Relaxed point defects in SiC (R3m)

Each is one defect in a periodic cell, named by the atoms that it adds and removes. Nearby atoms may have rearranged, and its site needn't be the most stable one. Unless it was free, the lattice is the bulk crystal's, which may come from another functional.

Co in place of one Si atom (C72CoSi71, charge -3, atomic moments summing to 2.2 μB), loosely relaxed in r2SCAN:
144
Lattice="-4.6186 -7.9996 0 4.6186 -7.9996 0 1.5395 0.8888 20.1373" pbc="T T T"
C 1.531 -13.336 1.869
C -0.01 -10.666 1.865
C 3.071 -10.666 1.865
C -1.552 -7.997 1.869
C 1.531 -7.998 1.866
C 4.613 -7.997 1.868
C -0.008 -5.332 1.859
C 3.07 -5.333 1.859
C 1.53 -2.665 1.859
Si -0.015 -12.443 2.492
Si -1.556 -9.775 2.493
Si 1.524 -9.776 2.493
Si -3.095 -7.109 2.501
Si -0.016 -7.109 2.493
Si 3.065 -7.109 2.493
Si -1.555 -4.443 2.492
Si 1.524 -4.442 2.49
Si -0.015 -1.775 2.493
C -0.033 -12.437 4.385
C -1.573 -9.771 4.386
C 1.507 -9.77 4.387
C -3.112 -7.103 4.391
C -0.032 -7.103 4.386
C 3.046 -7.103 4.387
C -1.572 -4.437 4.386
C 1.507 -4.437 4.383
C -0.033 -1.77 4.387
Si 1.512 -13.326 5.018
Si -0.028 -10.66 5.018
Si 3.052 -10.66 5.02
Si -1.567 -7.994 5.018
Si 1.513 -7.992 5.021
Si 4.591 -7.993 5.022
Si -0.026 -5.326 5.017
Si 3.052 -5.326 5.019
Si 1.512 -2.66 5.019
C 1.519 -13.327 6.895
C -0.019 -10.663 6.897
C 3.06 -10.662 6.899
C -1.558 -7.998 6.895
C 1.522 -7.996 6.899
C 4.599 -7.996 6.9
C -0.017 -5.328 6.893
C 3.06 -5.328 6.897
C 1.522 -2.663 6.897
Si -0.014 -14.218 7.535
Si -1.553 -11.552 7.536
Si 1.525 -11.551 7.536
Si -3.093 -8.886 7.534
Si -0.014 -8.885 7.536
Si 3.065 -8.885 7.54
Si -1.552 -6.218 7.525
Si 1.526 -6.218 7.535
Si -0.014 -3.552 7.534
C -0.008 -14.22 9.409
C -1.546 -11.555 9.413
C 1.532 -11.554 9.41
C -3.085 -8.89 9.409
C -0.006 -8.889 9.41
C 3.072 -8.888 9.415
C -1.545 -6.222 9.39
C 1.535 -6.221 9.41
C -0.005 -3.554 9.41
Si -3.075 -7.108 10.039
Si -0.006 -7.108 10.04
Si -1.541 -4.451 10.04
Si 0.001 -12.445 10.052
Si -1.54 -9.776 10.051
Si 1.538 -9.779 10.057
Si 3.079 -7.111 10.057
Si 1.538 -4.445 10.052
Si -0.001 -1.778 10.057
C 0.008 -12.447 11.929
C -1.531 -9.782 11.929
C 1.549 -9.78 11.928
C -3.064 -7.11 11.903
C 0.001 -7.111 11.904
C 3.087 -7.117 11.927
C -1.533 -4.456 11.905
C 1.548 -4.448 11.931
C 0.008 -1.781 11.927
Si 1.557 -13.34 12.557
Si 0.018 -10.667 12.565
Si 3.093 -10.677 12.583
Si -1.528 -7.997 12.559
Si 1.546 -7.999 12.585
Si 4.638 -8 12.581
Si 0.007 -5.34 12.561
Si 3.092 -5.344 12.566
Si 1.546 -2.666 12.566
C 1.554 -13.335 14.443
C 3.102 -10.766 14.407
C 0.018 -10.67 14.448
C -1.521 -8.009 14.444
C 1.473 -7.953 14.411
C 4.719 -7.961 14.406
C 0.023 -5.335 14.444
C 3.096 -5.339 14.448
C 1.556 -2.671 14.447
Si 1.586 -11.552 15.058
Si 0.041 -8.873 15.058
Co 3.101 -8.892 15.071
Si 1.552 -6.254 15.056
Si 4.646 -6.25 15.058
Si -1.514 -6.227 15.057
Si -0.005 -3.554 15.055
Si 3.1 -3.56 15.064
Si 1.544 -0.876 15.057
C 1.57 -11.56 16.968
C 0.029 -8.89 16.969
C -1.511 -6.227 16.966
C 1.564 -6.23 16.969
C 4.648 -6.228 16.967
C 0.024 -3.56 16.968
C 3.106 -3.561 16.969
C 1.566 -0.891 16.967
C 3.107 -8.893 17.087
Si 1.558 -13.335 17.576
Si 0.027 -10.666 17.575
Si 3.1 -10.646 17.586
Si -1.518 -8.007 17.577
Si 1.583 -8.016 17.586
Si 4.62 -8.015 17.585
Si 0.024 -5.335 17.578
Si 3.099 -5.345 17.575
Si 1.553 -2.667 17.574
C 1.55 -13.335 19.482
C 0.009 -10.667 19.48
C 3.088 -10.682 19.504
C -1.53 -7.999 19.483
C 1.536 -7.994 19.504
C 4.64 -7.994 19.503
C 0.007 -5.335 19.483
C 3.088 -5.335 19.481
C 1.548 -2.667 19.481
Si 0.005 -12.445 20.098
Si -1.535 -9.777 20.098
Si 1.546 -9.777 20.103
Si -3.073 -7.111 20.107
Si 0.002 -7.111 20.109
Si 3.083 -7.116 20.103
Si -1.535 -4.448 20.108
Si 1.543 -4.446 20.098
Si 0.001 -1.777 20.102

Co in place of one Si atom (C72CoSi71, charge -2, atomic moments summing to 2.4 μB), loosely relaxed in r2SCAN:
144
Lattice="-4.6186 -7.9996 0 4.6186 -7.9996 0 1.5395 0.8888 20.1373" pbc="T T T"
C 1.533 -13.337 1.87
C -0.007 -10.667 1.866
C 3.074 -10.667 1.866
C -1.55 -7.998 1.87
C 1.534 -7.999 1.866
C 4.616 -7.998 1.87
C -0.006 -5.333 1.861
C 3.073 -5.334 1.861
C 1.533 -2.666 1.861
Si -0.01 -12.445 2.487
Si -1.55 -9.778 2.487
Si 1.529 -9.778 2.487
Si -3.09 -7.111 2.496
Si -0.011 -7.111 2.487
Si 3.07 -7.112 2.487
Si -1.551 -4.445 2.487
Si 1.529 -4.444 2.484
Si -0.011 -1.777 2.488
C -0.019 -12.445 4.384
C -1.558 -9.779 4.384
C 1.522 -9.778 4.385
C -3.097 -7.112 4.39
C -0.018 -7.112 4.384
C 3.062 -7.112 4.385
C -1.557 -4.445 4.385
C 1.522 -4.445 4.381
C -0.018 -1.779 4.386
Si 1.525 -13.333 5.008
Si -0.014 -10.667 5.008
Si 3.065 -10.667 5.01
Si -1.553 -8.002 5.008
Si 1.526 -8 5.01
Si 4.605 -8.001 5.012
Si -0.013 -5.333 5.007
Si 3.065 -5.334 5.009
Si 1.526 -2.668 5.009
C 1.527 -13.332 6.889
C -0.012 -10.667 6.892
C 3.068 -10.667 6.894
C -1.55 -8.003 6.889
C 1.528 -8.001 6.894
C 4.607 -8.001 6.895
C -0.009 -5.333 6.888
C 3.068 -5.333 6.892
C 1.529 -2.668 6.893
Si -0.008 -14.222 7.529
Si -1.547 -11.556 7.531
Si 1.531 -11.556 7.529
Si -3.086 -8.89 7.529
Si -0.008 -8.89 7.53
Si 3.071 -8.889 7.534
Si -1.547 -6.223 7.518
Si 1.532 -6.222 7.529
Si -0.007 -3.557 7.529
C -0.006 -14.221 9.405
C -1.545 -11.556 9.41
C 1.534 -11.556 9.405
C -3.083 -8.892 9.405
C -0.004 -8.891 9.405
C 3.074 -8.889 9.41
C -1.543 -6.223 9.385
C 1.536 -6.222 9.405
C -0.003 -3.556 9.406
Si -3.075 -7.109 10.041
Si -0.006 -7.108 10.043
Si -1.54 -4.451 10.042
Si 0 -12.445 10.054
Si -1.54 -9.777 10.055
Si 1.539 -9.779 10.059
Si 3.079 -7.111 10.058
Si 1.538 -4.446 10.056
Si -0.001 -1.778 10.059
C 0.001 -12.444 11.929
C -1.539 -9.778 11.93
C 1.542 -9.777 11.926
C -3.071 -7.107 11.902
C -0.006 -7.107 11.904
C 3.081 -7.113 11.926
C -1.539 -4.453 11.903
C 1.541 -4.444 11.932
C 0 -1.777 11.926
Si 1.551 -13.337 12.565
Si 0.011 -10.663 12.573
Si 3.085 -10.673 12.589
Si -1.534 -7.993 12.568
Si 1.539 -7.996 12.589
Si 4.63 -7.997 12.588
Si -0.001 -5.337 12.57
Si 3.085 -5.341 12.574
Si 1.538 -2.662 12.576
C 1.546 -13.33 14.446
C 3.092 -10.76 14.412
C -1.528 -8.005 14.447
C 1.467 -7.95 14.413
C 4.709 -7.955 14.412
C 0.015 -5.331 14.448
C 0.009 -10.666 14.451
C 3.088 -5.334 14.451
C 1.548 -2.666 14.452
Si 1.575 -11.547 15.066
Si 0.033 -8.87 15.064
Co 3.094 -8.887 15.076
Si -1.523 -6.222 15.064
Si 1.544 -6.249 15.062
Si 4.637 -6.244 15.067
Si 3.092 -3.556 15.072
Si -0.014 -3.55 15.063
Si 1.536 -0.871 15.065
C 1.56 -11.555 16.973
C 0.02 -8.885 16.973
C -1.521 -6.221 16.971
C 1.555 -6.224 16.972
C 4.639 -6.222 16.973
C 0.015 -3.556 16.972
C 3.096 -3.555 16.974
C 1.558 -0.886 16.973
C 3.099 -8.887 17.087
Si 1.551 -13.33 17.58
Si 0.019 -10.662 17.578
Si 3.093 -10.642 17.588
Si -1.525 -8.002 17.58
Si 1.575 -8.011 17.589
Si 4.613 -8.01 17.588
Si 0.017 -5.331 17.581
Si 3.091 -5.341 17.579
Si 1.544 -2.662 17.579
C 1.549 -13.333 19.486
C 0.007 -10.666 19.484
C 3.086 -10.68 19.506
C -1.532 -7.997 19.487
C 1.535 -7.992 19.507
C 4.638 -7.992 19.506
C 0.005 -5.334 19.487
C 3.086 -5.333 19.485
C 1.546 -2.666 19.485
Si 0.003 -12.444 20.098
Si -1.537 -9.776 20.098
Si 1.545 -9.775 20.102
Si -3.074 -7.109 20.108
Si 0.001 -7.109 20.108
Si 3.081 -7.114 20.102
Si -1.537 -4.446 20.109
Si 1.541 -4.445 20.098
Si -0.001 -1.775 20.101

Co in place of one Si atom (C72CoSi71, atomic moments summing to 0.8 μB), loosely relaxed in r2SCAN:
144
Lattice="-4.6186 -7.9996 0 4.6186 -7.9996 0 1.5395 0.8888 20.1373" pbc="T T T"
C 1.535 -13.334 1.862
C -0.004 -10.668 1.864
C 3.075 -10.669 1.863
C -1.543 -8.002 1.862
C 1.536 -8.002 1.863
C 4.614 -8.002 1.861
C -0.003 -5.335 1.862
C 3.075 -5.335 1.863
C 1.536 -2.669 1.863
Si -0.008 -12.446 2.496
Si -1.547 -9.78 2.495
Si 1.532 -9.78 2.495
Si -3.087 -7.114 2.491
Si -0.008 -7.113 2.494
Si 3.071 -7.113 2.494
Si -1.547 -4.448 2.493
Si 1.532 -4.447 2.495
Si -0.007 -1.78 2.493
C -0.014 -12.448 4.389
C -1.552 -9.782 4.389
C 1.527 -9.782 4.389
C -3.093 -7.116 4.385
C -0.013 -7.115 4.387
C 3.065 -7.114 4.388
C -1.552 -4.45 4.385
C 1.526 -4.448 4.389
C -0.012 -1.783 4.385
Si 1.531 -13.338 5.01
Si -0.008 -10.67 5.017
Si 3.073 -10.673 5.008
Si -1.548 -8.005 5.012
Si 1.53 -8.003 5.012
Si 4.609 -8.005 5.01
Si -0.009 -5.338 5.014
Si 3.069 -5.336 5.015
Si 1.531 -2.67 5.014
C 1.535 -13.343 6.896
C 0 -10.669 6.905
C 3.079 -10.676 6.892
C -1.547 -8.002 6.902
C 1.534 -8.003 6.9
C 4.613 -8.005 6.9
C -0.006 -5.338 6.901
C 3.073 -5.335 6.903
C 1.537 -2.671 6.902
Si -0.003 -14.225 7.525
Si -1.537 -11.556 7.533
Si 1.547 -11.558 7.524
Si -3.081 -8.893 7.532
Si 0.005 -8.893 7.54
Si 3.071 -8.903 7.517
Si -1.541 -6.226 7.535
Si 1.537 -6.225 7.532
Si 0.003 -3.562 7.529
C 0 -14.227 9.413
C -1.537 -11.551 9.42
C 1.583 -11.599 9.405
C -3.084 -8.89 9.415
C 3.103 -8.9 9.409
C -0.038 -8.845 9.436
C -1.542 -6.225 9.416
C 1.532 -6.221 9.419
C 0.009 -3.566 9.414
Co 1.523 -9.789 10.022
Si -3.072 -7.113 10.043
Si -1.523 -4.457 10.042
Si 1.548 -4.445 10.044
Si 0.007 -1.798 10.047
Si 0.002 -12.43 10.053
Si -1.537 -9.773 10.054
Si -0.009 -7.104 10.051
Si 3.058 -7.112 10.055
C -0.001 -12.441 11.934
C -1.55 -9.773 11.936
C 1.527 -9.763 11.941
C -3.082 -7.109 11.93
C -0.008 -7.099 11.936
C 3.075 -7.107 11.935
C -1.537 -4.446 11.929
C 1.54 -4.442 11.932
C 0 -1.779 11.929
Si -0.011 -10.662 12.549
Si 3.085 -10.669 12.539
Si 1.531 -7.984 12.55
Si 1.545 -13.331 12.556
Si -1.539 -7.994 12.559
Si 4.62 -7.999 12.555
Si 0.003 -5.328 12.562
Si 3.082 -5.33 12.56
Si 1.54 -2.664 12.562
C 1.546 -13.33 14.443
C 0.006 -10.661 14.443
C 3.081 -10.663 14.44
C -1.535 -7.997 14.445
C 1.543 -7.996 14.444
C 4.624 -7.998 14.442
C 0.005 -5.329 14.447
C 3.085 -5.33 14.446
C 1.544 -2.665 14.446
Si 1.548 -11.552 15.075
Si 0.008 -8.884 15.077
Si 3.087 -8.885 15.074
Si -1.53 -6.219 15.078
Si 1.548 -6.218 15.078
Si 4.628 -6.22 15.076
Si 0.01 -3.553 15.077
Si 3.087 -3.553 15.077
Si 1.548 -0.886 15.077
C 1.555 -11.552 16.969
C 0.015 -8.886 16.971
C 3.094 -8.886 16.969
C -1.524 -6.219 16.97
C 1.555 -6.219 16.97
C 4.634 -6.22 16.969
C 0.014 -3.552 16.97
C 3.095 -3.553 16.97
C 1.554 -0.886 16.969
Si 1.55 -13.331 17.597
Si 0.011 -10.664 17.598
Si 3.089 -10.664 17.597
Si -1.53 -7.997 17.597
Si 1.55 -7.997 17.597
Si 4.63 -7.997 17.597
Si 0.01 -5.331 17.597
Si 3.091 -5.331 17.597
Si 1.55 -2.663 17.597
C 1.546 -13.331 19.484
C 0.007 -10.665 19.485
C 3.085 -10.665 19.485
C -1.533 -7.999 19.484
C 1.547 -8 19.484
C 4.624 -8 19.484
C 0.007 -5.332 19.485
C 3.086 -5.333 19.484
C 1.546 -2.666 19.484
Si 0.002 -12.443 20.113
Si -1.537 -9.777 20.113
Si 1.542 -9.777 20.115
Si -3.077 -7.111 20.111
Si 0.003 -7.111 20.112
Si 3.081 -7.111 20.113
Si -1.538 -4.444 20.112
Si 1.542 -4.444 20.112
Si 0.002 -1.778 20.113

Fe in place of one Si atom (C72FeSi71, charge -2, atomic moments summing to 3.9 μB), loosely relaxed in r2SCAN:
144
Lattice="-4.6186 -7.9996 0 4.6186 -7.9996 0 1.5395 0.8888 20.1373" pbc="T T T"
C 1.531 -13.335 1.868
C -0.008 -10.666 1.866
C 3.072 -10.666 1.867
C -1.552 -7.997 1.87
C 1.532 -7.998 1.867
C 4.613 -7.997 1.867
C -0.008 -5.333 1.861
C 3.072 -5.333 1.861
C 1.532 -2.665 1.861
Si -0.013 -12.443 2.493
Si -1.553 -9.776 2.493
Si 1.526 -9.776 2.494
Si -3.094 -7.109 2.501
Si -0.014 -7.11 2.493
Si 3.067 -7.11 2.494
Si -1.553 -4.444 2.493
Si 1.527 -4.443 2.49
Si -0.013 -1.776 2.493
C -0.028 -12.44 4.386
C -1.567 -9.774 4.386
C 1.512 -9.774 4.388
C -3.107 -7.106 4.391
C -0.027 -7.107 4.386
C 3.052 -7.107 4.388
C -1.567 -4.44 4.386
C 1.513 -4.44 4.383
C -0.027 -1.774 4.387
Si 1.516 -13.329 5.016
Si -0.024 -10.663 5.017
Si 3.057 -10.663 5.017
Si -1.563 -7.997 5.016
Si 1.517 -7.996 5.017
Si 4.597 -7.996 5.019
Si -0.021 -5.329 5.013
Si 3.057 -5.329 5.016
Si 1.518 -2.663 5.016
C 1.523 -13.33 6.895
C -0.017 -10.664 6.898
C 3.063 -10.664 6.898
C -1.556 -7.999 6.895
C 1.524 -7.998 6.898
C 4.601 -7.998 6.9
C -0.014 -5.33 6.892
C 3.062 -5.331 6.897
C 1.523 -2.665 6.898
Si -0.013 -14.219 7.532
Si -1.552 -11.554 7.533
Si 1.528 -11.552 7.534
Si -3.091 -8.887 7.531
Si -0.012 -8.886 7.534
Si 3.066 -8.887 7.537
Si -1.549 -6.219 7.525
Si 1.527 -6.22 7.533
Si -0.013 -3.555 7.533
C -0.008 -14.22 9.409
C -1.547 -11.554 9.413
C 1.53 -11.553 9.41
C -3.085 -8.888 9.409
C -0.007 -8.889 9.41
C 3.071 -8.888 9.416
C -1.544 -6.222 9.393
C 1.533 -6.221 9.411
C -0.007 -3.556 9.411
Si -1.541 -9.776 10.05
Si -3.076 -7.106 10.037
Si -0.007 -7.109 10.04
Si -1.546 -4.45 10.037
Si 1.537 -4.445 10.049
Si -0.001 -12.444 10.05
Si 1.535 -9.778 10.053
Si 3.077 -7.11 10.052
Si -0.001 -1.778 10.05
C 0.002 -12.445 11.929
C -1.535 -9.779 11.929
C 1.546 -9.779 11.928
C -3.069 -7.107 11.905
C 0.001 -7.109 11.909
C 3.084 -7.113 11.926
C -1.538 -4.452 11.906
C 1.544 -4.446 11.929
C 0.009 -1.782 11.923
Si 1.551 -13.337 12.548
Si 0.012 -10.665 12.56
Si 3.092 -10.672 12.565
Si -1.531 -7.997 12.554
Si 1.546 -7.999 12.575
Si 4.634 -8.001 12.56
Si 0.005 -5.335 12.557
Si 3.086 -5.339 12.561
Si 1.546 -2.667 12.561
C 1.554 -13.334 14.438
C 3.103 -10.783 14.399
C 0.016 -10.667 14.446
C -1.522 -8.004 14.439
C 4.737 -7.951 14.394
C 1.459 -7.946 14.413
C 0.018 -5.337 14.441
C 3.092 -5.339 14.447
C 1.555 -2.67 14.445
Si 1.574 -11.557 15.063
Si 0.029 -8.874 15.067
Fe 3.114 -8.897 15.05
Si -1.516 -6.226 15.063
Si 1.546 -6.241 15.067
Si 4.644 -6.237 15.062
Si 0.009 -3.565 15.061
Si 3.099 -3.56 15.066
Si 1.559 -0.882 15.062
C 1.567 -11.56 16.967
C 0.026 -8.89 16.972
C -1.514 -6.226 16.969
C 1.564 -6.228 16.974
C 4.645 -6.227 16.967
C 0.023 -3.558 16.968
C 3.106 -3.56 16.968
C 1.564 -0.892 16.968
C 3.097 -8.889 17.082
Si 1.558 -13.335 17.584
Si 0.024 -10.666 17.583
Si 3.097 -10.656 17.596
Si -1.521 -8.005 17.585
Si 1.567 -8.008 17.6
Si 4.625 -8.009 17.594
Si 0.021 -5.335 17.585
Si 3.098 -5.342 17.583
Si 1.556 -2.669 17.581
C 1.549 -13.334 19.485
C 0.008 -10.667 19.483
C 3.089 -10.677 19.502
C -1.532 -7.998 19.485
C 1.535 -7.992 19.507
C 4.635 -7.996 19.5
C 0.006 -5.334 19.486
C 3.088 -5.334 19.483
C 1.547 -2.666 19.482
Si 0.003 -12.444 20.104
Si -1.536 -9.777 20.103
Si 1.544 -9.775 20.107
Si -3.075 -7.111 20.111
Si 0 -7.109 20.113
Si 3.081 -7.113 20.108
Si -1.536 -4.446 20.111
Si 1.542 -4.445 20.103
Si 0.002 -1.778 20.109

Fe in place of one Si atom (C72FeSi71, atomic moments summing to 3.5 μB), relaxed in r2SCAN:
144
Lattice="-4.6186 -7.9996 0 4.6186 -7.9996 0 1.5395 0.8888 20.1373" pbc="T T T"
C 1.536 -13.331 1.859
C -0.004 -10.665 1.86
C 3.075 -10.665 1.861
C -1.543 -8 1.857
C 1.536 -7.999 1.86
C 4.614 -7.999 1.858
C -0.003 -5.332 1.86
C 3.075 -5.332 1.861
C 1.536 -2.666 1.86
Si -0.008 -12.443 2.491
Si -1.547 -9.777 2.491
Si 1.532 -9.777 2.49
Si -3.086 -7.11 2.485
Si -0.008 -7.11 2.489
Si 3.072 -7.109 2.489
Si -1.547 -4.444 2.489
Si 1.532 -4.443 2.492
Si -0.007 -1.777 2.489
C -0.014 -12.442 4.384
C -1.552 -9.776 4.383
C 1.527 -9.775 4.383
C -3.092 -7.109 4.373
C -0.014 -7.109 4.38
C 3.066 -7.108 4.381
C -1.552 -4.444 4.381
C 1.526 -4.443 4.385
C -0.012 -1.777 4.381
Si 1.531 -13.333 5.002
Si -0.008 -10.663 5.01
Si 3.072 -10.666 5.002
Si -1.55 -7.996 5.003
Si 1.53 -7.995 5.004
Si 4.613 -7.996 4.998
Si -0.01 -5.333 5.009
Si 3.07 -5.331 5.01
Si 1.532 -2.665 5.01
C 1.535 -13.336 6.888
C -0.001 -10.66 6.899
C 3.08 -10.665 6.887
C -1.549 -7.994 6.886
C 1.535 -7.993 6.888
C 4.621 -7.992 6.88
C -0.007 -5.332 6.897
C 3.073 -5.328 6.899
C 1.536 -2.665 6.899
Si -0.001 -14.218 7.517
Si 1.546 -11.55 7.513
Si -1.536 -11.549 7.529
Si -3.079 -8.885 7.522
Si 0.001 -8.878 7.523
Si 3.081 -8.883 7.491
Si -1.542 -6.221 7.529
Si 1.537 -6.219 7.525
Si 0.001 -3.555 7.525
C 0.003 -14.224 9.41
C 1.572 -11.626 9.39
C -1.536 -11.549 9.419
C -3.08 -8.886 9.412
C 3.138 -8.864 9.354
C -0.05 -8.831 9.39
C -1.542 -6.223 9.415
C 1.531 -6.215 9.414
C 0.004 -3.563 9.414
Fe 1.55 -9.778 10.05
Si -3.072 -7.112 10.047
Si -0.008 -7.104 10.046
Si 1.546 -4.442 10.046
Si 0.01 -1.796 10.047
Si -0.003 -12.432 10.063
Si -1.53 -9.771 10.054
Si 3.057 -7.1 10.051
Si -1.524 -4.46 10.051
C -0.004 -12.448 11.943
C -1.543 -9.781 11.94
C -3.083 -7.115 11.933
C -0.004 -7.111 11.935
C 3.069 -7.119 11.934
C -1.537 -4.452 11.936
C 1.539 -4.447 11.934
C -0.008 -1.785 11.932
C 1.525 -9.794 12.025
Si 1.543 -13.337 12.563
Si -0.005 -10.671 12.582
Si 3.077 -10.678 12.571
Si -1.538 -8.002 12.563
Si 1.529 -8.005 12.569
Si 4.617 -8.006 12.558
Si 0.003 -5.338 12.566
Si 3.079 -5.339 12.566
Si 1.54 -2.669 12.564
C 1.545 -13.336 14.449
C -1.535 -8.003 14.449
C 4.622 -8.004 14.446
C -0.004 -10.674 14.467
C 3.089 -10.674 14.462
C 1.542 -7.999 14.46
C 0.006 -5.336 14.451
C 3.082 -5.338 14.451
C 1.543 -2.671 14.45
Si 1.547 -11.559 15.085
Si 0.007 -8.893 15.085
Si 3.087 -8.893 15.082
Si -1.531 -6.225 15.081
Si 1.547 -6.224 15.086
Si 4.627 -6.226 15.079
Si 0.011 -3.56 15.087
Si 3.083 -3.561 15.088
Si 1.547 -0.892 15.08
C 1.554 -11.557 16.977
C 0.014 -8.89 16.977
C 3.094 -8.89 16.975
C -1.525 -6.223 16.973
C 1.554 -6.223 16.977
C 4.633 -6.224 16.972
C 0.016 -3.558 16.978
C 3.091 -3.559 16.979
C 1.554 -0.891 16.972
Si 1.55 -13.335 17.598
Si 0.009 -10.668 17.6
Si 3.089 -10.668 17.6
Si -1.53 -8.001 17.598
Si 1.55 -8.002 17.6
Si 4.629 -8.001 17.598
Si 0.01 -5.335 17.6
Si 3.089 -5.336 17.601
Si 1.549 -2.668 17.602
C 1.546 -13.333 19.484
C 0.006 -10.667 19.486
C 3.086 -10.666 19.486
C -1.534 -8 19.484
C 1.547 -8 19.486
C 4.625 -8 19.484
C 0.007 -5.334 19.486
C 3.086 -5.334 19.486
C 1.546 -2.667 19.487
Si 0.002 -12.445 20.112
Si -1.537 -9.777 20.112
Si 1.541 -9.778 20.111
Si -3.077 -7.111 20.11
Si 0.002 -7.112 20.11
Si 3.081 -7.112 20.112
Si -1.538 -4.445 20.111
Si 1.542 -4.445 20.112
Si 0.002 -1.778 20.112

Fe in place of one Si atom (C72FeSi71, charge +2, atomic moments summing to 2 μB), relaxed in r2SCAN:
144
Lattice="-4.6186 -7.9996 0 4.6186 -7.9996 0 1.5395 0.8888 20.1373" pbc="T T T"
C 1.535 -13.33 1.857
C -0.004 -10.666 1.855
C 3.074 -10.666 1.854
C -1.541 -8.001 1.857
C 1.535 -8 1.855
C 4.612 -8.001 1.858
C -0.004 -5.333 1.861
C 3.075 -5.333 1.862
C 1.535 -2.667 1.862
Si -0.009 -12.443 2.496
Si -1.547 -9.779 2.496
Si 1.531 -9.778 2.493
Si -3.087 -7.111 2.493
Si -0.007 -7.111 2.495
Si 3.069 -7.111 2.496
Si -1.547 -4.444 2.495
Si 1.531 -4.445 2.498
Si -0.009 -1.78 2.496
C -0.016 -12.445 4.383
C -1.555 -9.779 4.383
C 1.523 -9.779 4.38
C -3.095 -7.112 4.381
C -0.016 -7.112 4.382
C 3.063 -7.112 4.383
C -1.556 -4.445 4.382
C 1.524 -4.445 4.385
C -0.016 -1.779 4.382
Si 1.529 -13.333 5.006
Si -0.011 -10.667 5.008
Si 3.067 -10.667 5.006
Si -1.55 -8 5.006
Si 1.528 -8.001 5.006
Si 4.606 -8.001 5.006
Si -0.012 -5.334 5.006
Si 3.068 -5.334 5.008
Si 1.528 -2.668 5.008
C 1.53 -13.334 6.898
C -0.01 -10.667 6.897
C 3.069 -10.668 6.895
C -1.549 -8 6.897
C 1.529 -8 6.895
C 4.609 -8.001 6.896
C -0.01 -5.334 6.897
C 3.069 -5.334 6.897
C 1.53 -2.668 6.897
Si -0.006 -14.223 7.514
Si -1.545 -11.556 7.518
Si 1.534 -11.556 7.514
Si -3.085 -8.889 7.514
Si -0.006 -8.889 7.514
Si 3.072 -8.89 7.512
Si -1.544 -6.222 7.515
Si 1.533 -6.223 7.514
Si -0.006 -3.556 7.514
C -0.001 -14.222 9.413
C -1.543 -11.556 9.415
C 1.537 -11.558 9.413
C -3.081 -8.888 9.412
C -0.005 -8.888 9.413
C 3.076 -8.889 9.411
C -1.541 -6.223 9.426
C 1.535 -6.221 9.412
C -0.002 -3.557 9.412
Si 0 -12.444 10.029
Si -1.54 -9.778 10.03
Si 1.537 -9.779 10.013
Si -3.08 -7.113 10.024
Si 0.007 -7.113 10.028
Si 3.08 -7.108 10.014
Si -1.536 -4.439 10.026
Si 1.541 -4.444 10.03
Si 0.003 -1.78 10.014
C 0.001 -12.445 11.932
C -1.539 -9.778 11.932
C 1.536 -9.781 11.919
C -3.074 -7.111 11.937
C 0.004 -7.111 11.946
C 3.082 -7.107 11.921
C -1.534 -4.444 11.942
C 1.541 -4.444 11.932
C 0.005 -1.779 11.922
Si 1.541 -13.329 12.547
Si 0 -10.67 12.544
Si 3.081 -10.649 12.508
Si 1.563 -8.013 12.509
Si 4.614 -8.005 12.505
Si 3.083 -5.329 12.545
Si 1.548 -2.669 12.546
Si -1.533 -8.007 12.551
Si 0.013 -5.33 12.556
C 1.553 -13.334 14.444
C -0.005 -10.671 14.443
C 3.07 -10.67 14.44
C -1.528 -7.996 14.445
C 1.548 -8.012 14.439
C 4.641 -7.985 14.441
C 0.007 -5.335 14.445
C 3.082 -5.329 14.444
C 1.545 -2.669 14.446
Si 1.505 -11.549 15.108
Si -0.005 -8.923 15.103
Fe 3.104 -8.885 15.076
Si -1.523 -6.221 15.092
Si 1.558 -6.197 15.097
Si 4.605 -6.182 15.111
Si 0.036 -3.564 15.098
Si 3.082 -3.556 15.087
Si 1.574 -0.92 15.106
C 1.546 -11.557 16.978
C 0.008 -8.892 16.975
C 3.095 -8.887 16.954
C -1.525 -6.221 16.975
C 1.553 -6.215 16.972
C 4.632 -6.213 16.98
C 0.019 -3.559 16.972
C 3.091 -3.555 16.974
C 1.561 -0.892 16.977
Si 1.554 -13.334 17.617
Si 0.003 -10.669 17.624
Si 3.091 -10.709 17.6
Si -1.529 -7.994 17.617
Si 1.513 -7.977 17.599
Si 4.668 -7.978 17.603
Si 0.007 -5.335 17.615
Si 3.086 -5.326 17.622
Si 1.553 -2.67 17.622
C 1.546 -13.332 19.486
C 0.005 -10.666 19.49
C 3.085 -10.659 19.472
C -1.533 -7.999 19.486
C 1.553 -8.003 19.471
C 4.62 -8.002 19.474
C 0.007 -5.333 19.484
C 3.085 -5.332 19.489
C 1.547 -2.667 19.49
Si 0.002 -12.444 20.126
Si -1.538 -9.777 20.126
Si 1.539 -9.778 20.117
Si -3.072 -7.108 20.122
Si -0.001 -7.108 20.12
Si 3.081 -7.108 20.118
Si -1.537 -4.449 20.12
Si 1.542 -4.444 20.125
Si 0.005 -1.779 20.117
